Relaxed structures: GaAs0.25Sb0.75/In0.75Al0.25As on GaAs0.25Sb0.75(001)

Each layer is strained to the substrate's lattice, and an alloy is one quasirandom cell.

Bulk In0.75Al0.25As, strained in its (001) plane (4 Al, 16 As and 12 In atoms), relaxed in r2SCAN+rVV10:
32
Lattice="8.4782 0 0 0 8.4782 0 0 0 11.9119" pbc="T T T"
In 4.255 0.021 0.717
In 8.462 0.023 0.708
Al 4.257 4.22 0.723
In 8.463 4.218 0.713
As 2.23 4.227 2.142
As 2.128 0.007 2.232
As 6.249 4.238 2.169
As 6.351 -0.001 2.259
In 2.181 2.139 3.744
In 6.299 2.141 3.751
In 2.183 6.335 3.75
In 6.302 6.336 3.755
As 0.001 2.129 5.185
As 8.473 6.35 5.213
As 4.239 2.12 5.392
As 4.254 6.357 5.418
Al 4.255 0.016 6.738
In 8.455 0.016 6.731
Al 4.256 4.222 6.731
In 8.455 4.224 6.727
As 2.226 0.001 8.127
As 2.218 4.238 8.098
As 6.244 0.1 8.216
As 6.255 4.139 8.189
In 6.306 6.343 9.648
In 2.17 2.136 9.655
Al 6.305 2.138 9.651
In 2.176 6.342 9.651
As 8.378 2.122 11.021
As 0.002 6.36 11.11
As 4.341 2.222 11.166
As 4.241 6.258 11.257

A superlattice of the two layers (5 Al, 30 As, 24 Ga, 19 In and 18 Sb atoms), relaxed in r2SCAN:
96
Lattice="8.4782 0 0 0 8.4782 0 0 0 35.8605" pbc="T T T"
Ga 0.015 4.25 0.725
Ga 4.222 4.216 0.783
Ga 0.091 8.47 0.775
Ga 4.138 0.019 0.85
As 2.085 0.016 2.269
Sb 6.382 0.005 2.262
Sb 2.093 4.236 2.296
Sb 6.382 4.228 2.271
Ga 2.106 6.468 3.705
Ga 2.023 2.027 3.75
Ga 6.466 2.11 3.821
Ga 6.364 6.361 3.78
As 0.018 2.098 5.237
Sb 4.23 2.099 5.223
Sb 0.014 6.373 5.292
Sb 4.22 6.377 5.28
Ga 0 0.121 6.723
Ga 0.017 4.113 6.702
Ga 4.242 0.031 6.801
Ga 4.225 4.206 6.776
Sb 2.104 0.053 8.294
Sb 6.377 0.054 8.296
Sb 2.103 4.178 8.299
Sb 6.377 4.184 8.298
Ga 2.103 6.358 9.737
Ga 6.378 6.374 9.762
Ga 2.118 2.111 9.924
Ga 6.358 2.099 9.941
As 0.015 2.09 11.287
As 4.222 2.097 11.281
Sb 0.016 6.38 11.294
Sb 4.225 6.371 11.282
Ga 0.002 4.13 12.662
Ga 4.236 4.114 12.69
Ga 0.083 0.102 12.782
Ga 4.15 0.117 12.772
As 2.118 0.073 14.222
Sb 6.354 0.063 14.245
Sb 2.102 4.193 14.2
Sb 6.377 4.171 14.208
Ga 2.133 6.458 15.574
Ga 2.046 2.05 15.749
Ga 6.338 6.345 15.667
Ga 6.446 2.128 15.858
Sb 0.022 6.383 17.123
As 0.035 2.096 17.203
Sb 4.209 6.284 17.188
Sb 4.216 2.187 17.263
In 0.037 4.179 18.809
In 0.008 0.061 18.86
Al 4.208 4.252 18.886
In 4.236 8.456 18.892
As 6.269 4.239 20.248
As 2.216 4.249 20.325
As 6.361 0.005 20.39
As 2.123 8.47 20.415
In 2.188 2.139 21.897
In 6.294 2.155 21.869
In 2.164 6.34 21.939
In 6.322 6.327 21.869
As 8.472 2.136 23.314
As 8.455 6.347 23.376
As 4.25 2.126 23.526
As 4.275 6.356 23.543
Al 4.262 0.017 24.861
In 8.449 0.028 24.867
Al 4.262 4.226 24.857
In 8.451 4.216 24.874
As 2.232 0.003 26.25
As 2.226 4.239 26.222
As 6.238 0.104 26.344
As 6.247 4.138 26.318
In 2.182 2.139 27.779
Al 6.3 2.139 27.77
In 2.187 6.342 27.775
In 6.299 6.345 27.765
As 8.374 2.128 29.118
As 8.477 6.357 29.207
As 4.351 2.225 29.295
As 4.249 6.259 29.39
In 8.453 0.025 30.7
In 8.441 4.22 30.721
In 4.261 0.027 30.757
Al 4.272 4.219 30.768
As 2.21 4.219 32.128
As 2.104 0.015 32.223
As 6.263 4.24 32.234
As 6.372 8.475 32.283
In 2.13 2.144 33.733
In 2.147 6.331 33.708
In 6.345 2.119 33.798
In 6.333 6.358 33.811
As 0.027 2.122 35.299
As 4.208 2.103 35.331
As 0.037 6.359 35.276
As 4.2 6.37 35.358
